Relaxed structures from a DFT study of HI adsorbed on Mo/N-terminated β-Mo2N(001)

They can include metastable forms and reference structures, such as a clean host or a free molecule. Learned potentials proposed many of the starting structures, and made any amorphous part.

A slab (HIMo72N36), relaxed in rev-vdW-DF2 with the first 72 atoms held:
110
Lattice="12.0037 0 0 -3.0009 9.0027 0 0 0 27.5" pbc="T T F"
Mo 1.511 1.5 6
Mo 7.512 1.5 6
Mo -1.49 4.501 6
Mo 4.511 4.501 6
Mo 1.51 7.502 6
Mo 7.512 7.502 6
N 0.01 0 6.094
N 6.012 0 6.094
N 3.011 3.001 6.094
N 9.013 3.001 6.094
N 0.01 6.002 6.094
N 6.012 6.002 6.094
Mo 4.511 1.5 6.189
Mo 10.513 1.5 6.189
Mo 1.511 4.501 6.189
Mo 7.512 4.501 6.189
Mo -1.49 7.502 6.189
Mo 4.511 7.502 6.189
Mo 3.011 0 7.997
Mo 9.013 0 7.997
Mo 0.01 3.001 7.997
Mo 6.012 3.001 7.997
Mo 3.011 6.002 7.997
Mo 9.013 6.002 7.997
N 1.511 1.5 8.091
N 7.512 1.5 8.091
N -1.49 4.501 8.091
N 4.511 4.501 8.091
N 1.51 7.502 8.091
N 7.512 7.502 8.091
Mo 0.01 0 8.185
Mo 6.012 0 8.185
Mo 3.011 3.001 8.185
Mo 9.013 3.001 8.185
Mo 0.01 6.002 8.185
Mo 6.012 6.002 8.185
Mo 4.511 1.5 9.993
Mo 10.513 1.5 9.993
Mo 1.511 4.501 9.993
Mo 7.512 4.501 9.993
Mo -1.49 7.502 9.993
Mo 4.511 7.502 9.993
N 3.011 0 10.088
N 9.013 0 10.088
N 0.01 3.001 10.088
N 6.012 3.001 10.088
N 3.011 6.002 10.088
N 9.013 6.002 10.088
Mo 1.511 1.5 10.182
Mo 7.512 1.5 10.182
Mo -1.49 4.501 10.182
Mo 4.511 4.501 10.182
Mo 1.51 7.502 10.182
Mo 7.512 7.502 10.182
Mo 0.01 0 11.99
Mo 6.012 0 11.99
Mo 3.011 3.001 11.99
Mo 9.013 3.001 11.99
Mo 0.01 6.002 11.99
Mo 6.012 6.002 11.99
N 4.511 1.5 12.084
N 10.513 1.5 12.084
N 1.511 4.501 12.084
N 7.512 4.501 12.084
N -1.49 7.502 12.084
N 4.511 7.502 12.084
Mo 3.011 0 12.178
Mo 9.013 0 12.178
Mo 0.01 3.001 12.178
Mo 6.012 3.001 12.178
Mo 3.011 6.002 12.178
Mo 9.013 6.002 12.178
N 6.013 6.001 14.038
N 6.007 0 14.063
N 3.001 3.004 14.056
N 9.013 3.001 14.062
Mo 4.506 4.511 14.123
N 0.01 6.004 14.065
N -2.992 9.001 14.066
Mo 1.506 1.506 14.164
Mo 7.513 1.498 14.155
Mo -1.489 4.5 14.167
Mo 1.518 7.496 14.173
Mo 4.513 7.508 14.248
Mo 7.503 7.49 14.162
Mo 4.517 1.512 14.26
Mo 10.52 1.508 14.264
Mo 1.498 4.496 14.266
Mo 7.508 4.509 14.268
Mo -1.496 7.503 14.268
Mo 3.016 0.005 15.982
Mo 9.011 0.002 15.983
Mo 0.01 3.008 15.981
Mo 6.016 2.991 15.979
Mo 3.044 6.027 16.012
Mo 9.021 6.005 15.989
Mo 0.016 0.012 16.063
Mo 6.024 0.008 16.061
Mo 2.989 2.959 16.053
Mo 9.006 3.016 16.057
Mo -0.014 5.998 16.061
Mo 5.969 6.048 16.079
N 4.515 4.451 16.225
N 1.494 1.496 16.346
N 7.526 1.505 16.318
N -1.493 4.494 16.341
N 1.486 7.511 16.314
N 7.533 7.5 16.306
I 4.464 6.865 18.457
H 4.478 5.7 19.784

A slab (HIMo72N36), relaxed in rev-vdW-DF2 with the first 72 atoms held:
110
Lattice="12.0037 0 0 -3.0009 9.0027 0 0 0 27.5" pbc="T T F"
Mo 1.511 1.5 6
Mo 7.512 1.5 6
Mo -1.49 4.501 6
Mo 4.511 4.501 6
Mo 1.51 7.502 6
Mo 7.512 7.502 6
N 0.01 0 6.094
N 6.012 0 6.094
N 3.011 3.001 6.094
N 9.013 3.001 6.094
N 0.01 6.002 6.094
N 6.012 6.002 6.094
Mo 4.511 1.5 6.189
Mo 10.513 1.5 6.189
Mo 1.511 4.501 6.189
Mo 7.512 4.501 6.189
Mo -1.49 7.502 6.189
Mo 4.511 7.502 6.189
Mo 3.011 0 7.997
Mo 9.013 0 7.997
Mo 0.01 3.001 7.997
Mo 6.012 3.001 7.997
Mo 3.011 6.002 7.997
Mo 9.013 6.002 7.997
N 1.511 1.5 8.091
N 7.512 1.5 8.091
N -1.49 4.501 8.091
N 4.511 4.501 8.091
N 1.51 7.502 8.091
N 7.512 7.502 8.091
Mo 0.01 0 8.185
Mo 6.012 0 8.185
Mo 3.011 3.001 8.185
Mo 9.013 3.001 8.185
Mo 0.01 6.002 8.185
Mo 6.012 6.002 8.185
Mo 4.511 1.5 9.993
Mo 10.513 1.5 9.993
Mo 1.511 4.501 9.993
Mo 7.512 4.501 9.993
Mo -1.49 7.502 9.993
Mo 4.511 7.502 9.993
N 3.011 0 10.088
N 9.013 0 10.088
N 0.01 3.001 10.088
N 6.012 3.001 10.088
N 3.011 6.002 10.088
N 9.013 6.002 10.088
Mo 1.511 1.5 10.182
Mo 7.512 1.5 10.182
Mo -1.49 4.501 10.182
Mo 4.511 4.501 10.182
Mo 1.51 7.502 10.182
Mo 7.512 7.502 10.182
Mo 0.01 0 11.99
Mo 6.012 0 11.99
Mo 3.011 3.001 11.99
Mo 9.013 3.001 11.99
Mo 0.01 6.002 11.99
Mo 6.012 6.002 11.99
N 4.511 1.5 12.084
N 10.513 1.5 12.084
N 1.511 4.501 12.084
N 7.512 4.501 12.084
N -1.49 7.502 12.084
N 4.511 7.502 12.084
Mo 3.011 0 12.178
Mo 9.013 0 12.178
Mo 0.01 3.001 12.178
Mo 6.012 3.001 12.178
Mo 3.011 6.002 12.178
Mo 9.013 6.002 12.178
N 6.011 6.002 14.038
N 6.011 0 14.062
N 3.012 3.003 14.066
N 9.018 3.001 14.063
N 0.01 6 14.065
Mo 7.518 7.493 14.123
N -2.981 8.999 14.056
Mo 1.515 1.495 14.164
Mo 7.512 1.502 14.155
Mo -1.498 4.507 14.173
Mo 4.521 4.513 14.162
Mo 7.51 4.496 14.248
Mo 1.509 7.504 14.167
Mo 4.504 1.493 14.264
Mo 10.508 1.49 14.261
Mo 1.515 4.5 14.268
Mo -1.478 7.508 14.266
Mo 4.515 7.495 14.268
Mo 9.008 0.01 15.979
Mo 0.005 2.997 15.983
Mo 6.013 2.999 15.983
Mo 3.003 5.999 15.989
Mo 8.979 5.977 16.012
Mo 0.01 8.996 15.981
Mo 0.032 0.041 16.054
Mo 3.004 2.989 16.063
Mo 8.999 2.994 16.062
Mo 0.034 6.005 16.061
Mo 6.055 5.957 16.08
Mo 3.018 8.987 16.058
N 7.508 7.553 16.225
N 1.526 1.505 16.346
N 7.498 1.497 16.318
N -1.466 4.493 16.313
N 4.49 4.504 16.306
N 1.513 7.51 16.341
I 7.562 5.146 18.455
H 7.548 6.329 19.765

A slab (HIMo72N36), relaxed in rev-vdW-DF2 with the first 72 atoms held:
110
Lattice="12.0037 0 0 -3.0009 9.0027 0 0 0 27.5" pbc="T T F"
Mo 1.511 1.5 6
Mo 7.512 1.5 6
Mo -1.49 4.501 6
Mo 4.511 4.501 6
Mo 1.51 7.502 6
Mo 7.512 7.502 6
N 0.01 0 6.094
N 6.012 0 6.094
N 3.011 3.001 6.094
N 9.013 3.001 6.094
N 0.01 6.002 6.094
N 6.012 6.002 6.094
Mo 4.511 1.5 6.189
Mo 10.513 1.5 6.189
Mo 1.511 4.501 6.189
Mo 7.512 4.501 6.189
Mo -1.49 7.502 6.189
Mo 4.511 7.502 6.189
Mo 3.011 0 7.997
Mo 9.013 0 7.997
Mo 0.01 3.001 7.997
Mo 6.012 3.001 7.997
Mo 3.011 6.002 7.997
Mo 9.013 6.002 7.997
N 1.511 1.5 8.091
N 7.512 1.5 8.091
N -1.49 4.501 8.091
N 4.511 4.501 8.091
N 1.51 7.502 8.091
N 7.512 7.502 8.091
Mo 0.01 0 8.185
Mo 6.012 0 8.185
Mo 3.011 3.001 8.185
Mo 9.013 3.001 8.185
Mo 0.01 6.002 8.185
Mo 6.012 6.002 8.185
Mo 4.511 1.5 9.993
Mo 10.513 1.5 9.993
Mo 1.511 4.501 9.993
Mo 7.512 4.501 9.993
Mo -1.49 7.502 9.993
Mo 4.511 7.502 9.993
N 3.011 0 10.088
N 9.013 0 10.088
N 0.01 3.001 10.088
N 6.012 3.001 10.088
N 3.011 6.002 10.088
N 9.013 6.002 10.088
Mo 1.511 1.5 10.182
Mo 7.512 1.5 10.182
Mo -1.49 4.501 10.182
Mo 4.511 4.501 10.182
Mo 1.51 7.502 10.182
Mo 7.512 7.502 10.182
Mo 0.01 0 11.99
Mo 6.012 0 11.99
Mo 3.011 3.001 11.99
Mo 9.013 3.001 11.99
Mo 0.01 6.002 11.99
Mo 6.012 6.002 11.99
N 4.511 1.5 12.084
N 10.513 1.5 12.084
N 1.511 4.501 12.084
N 7.512 4.501 12.084
N -1.49 7.502 12.084
N 4.511 7.502 12.084
Mo 3.011 0 12.178
Mo 9.013 0 12.178
Mo 0.01 3.001 12.178
Mo 6.012 3.001 12.178
Mo 3.011 6.002 12.178
Mo 9.013 6.002 12.178
N 9.014 3 14.038
N 6.009 0.004 14.064
N 3.009 3.003 14.062
Mo -1.5 4.505 14.122
N 0.009 6.008 14.057
N 6.011 6.006 14.064
N -2.993 9 14.066
Mo 1.515 1.493 14.163
Mo 7.523 1.513 14.159
Mo 4.513 4.503 14.159
Mo 7.504 4.497 14.248
Mo 1.507 7.505 14.167
Mo 7.517 7.498 14.174
Mo 4.503 1.498 14.263
Mo 10.499 1.498 14.273
Mo 1.503 4.497 14.261
Mo -1.482 7.511 14.266
Mo 4.512 7.514 14.263
Mo 3.009 0 15.979
Mo 0.018 2.991 15.976
Mo 6.002 3.006 15.986
Mo 3.011 6 15.978
Mo 8.988 5.965 16.01
Mo 6.003 8.993 15.995
Mo 0.011 0.026 16.061
Mo 2.995 3.007 16.059
Mo 8.967 3.044 16.08
Mo 0.047 6.029 16.054
Mo 6.008 5.992 16.062
Mo 3.002 8.994 16.061
N -1.436 4.493 16.224
N 1.524 1.494 16.34
N 7.506 1.487 16.303
N 4.496 4.502 16.32
N 1.521 7.514 16.348
N 7.511 7.523 16.317
I 8.162 4.554 18.455
H 9.348 4.546 19.763

A slab (HIMo72N36), relaxed in rev-vdW-DF2 with the first 72 atoms held:
110
Lattice="12.0037 0 0 -3.0009 9.0027 0 0 0 27.5" pbc="T T F"
Mo 1.511 1.5 6
Mo 7.512 1.5 6
Mo -1.49 4.501 6
Mo 4.511 4.501 6
Mo 1.51 7.502 6
Mo 7.512 7.502 6
N 0.01 0 6.094
N 6.012 0 6.094
N 3.011 3.001 6.094
N 9.013 3.001 6.094
N 0.01 6.002 6.094
N 6.012 6.002 6.094
Mo 4.511 1.5 6.189
Mo 10.513 1.5 6.189
Mo 1.511 4.501 6.189
Mo 7.512 4.501 6.189
Mo -1.49 7.502 6.189
Mo 4.511 7.502 6.189
Mo 3.011 0 7.997
Mo 9.013 0 7.997
Mo 0.01 3.001 7.997
Mo 6.012 3.001 7.997
Mo 3.011 6.002 7.997
Mo 9.013 6.002 7.997
N 1.511 1.5 8.091
N 7.512 1.5 8.091
N -1.49 4.501 8.091
N 4.511 4.501 8.091
N 1.51 7.502 8.091
N 7.512 7.502 8.091
Mo 0.01 0 8.185
Mo 6.012 0 8.185
Mo 3.011 3.001 8.185
Mo 9.013 3.001 8.185
Mo 0.01 6.002 8.185
Mo 6.012 6.002 8.185
Mo 4.511 1.5 9.993
Mo 10.513 1.5 9.993
Mo 1.511 4.501 9.993
Mo 7.512 4.501 9.993
Mo -1.49 7.502 9.993
Mo 4.511 7.502 9.993
N 3.011 0 10.088
N 9.013 0 10.088
N 0.01 3.001 10.088
N 6.012 3.001 10.088
N 3.011 6.002 10.088
N 9.013 6.002 10.088
Mo 1.511 1.5 10.182
Mo 7.512 1.5 10.182
Mo -1.49 4.501 10.182
Mo 4.511 4.501 10.182
Mo 1.51 7.502 10.182
Mo 7.512 7.502 10.182
Mo 0.01 0 11.99
Mo 6.012 0 11.99
Mo 3.011 3.001 11.99
Mo 9.013 3.001 11.99
Mo 0.01 6.002 11.99
Mo 6.012 6.002 11.99
N 4.511 1.5 12.084
N 10.513 1.5 12.084
N 1.511 4.501 12.084
N 7.512 4.501 12.084
N -1.49 7.502 12.084
N 4.511 7.502 12.084
Mo 3.011 0 12.178
Mo 9.013 0 12.178
Mo 0.01 3.001 12.178
Mo 6.012 3.001 12.178
Mo 3.011 6.002 12.178
Mo 9.013 6.002 12.178
N 6.009 6.004 14.032
N 6.012 0.003 14.064
N 3.011 3 14.062
N 9.014 3 14.066
Mo 4.524 4.509 14.144
N 0.01 6 14.063
Mo 7.507 7.488 14.143
N -2.986 8.999 14.061
Mo 1.513 1.498 14.166
Mo 7.506 1.507 14.169
Mo -1.5 4.508 14.168
Mo 1.509 7.505 14.165
Mo 4.509 1.498 14.266
Mo 10.51 1.488 14.263
Mo 1.52 4.505 14.264
Mo 7.515 4.501 14.256
Mo -1.486 7.501 14.265
Mo 4.517 7.499 14.271
Mo 9.015 0.009 15.983
Mo 0.006 3.002 15.976
Mo 6.018 3.007 15.992
Mo 3.003 6.003 15.982
Mo 9.011 5.994 15.994
Mo 0.011 8.999 15.978
Mo 0.028 0.023 16.058
Mo 2.992 2.979 16.059
Mo 9.014 2.997 16.063
Mo 0.027 5.999 16.06
Mo 6.053 5.96 16.086
Mo 3.014 8.986 16.059
N 1.512 1.499 16.346
N 7.505 1.494 16.327
N -1.478 4.5 16.325
N 4.48 4.502 16.268
N 1.507 7.508 16.338
N 7.515 7.53 16.266
I 7.055 4.959 18.58
H 6.37 5.646 20.035
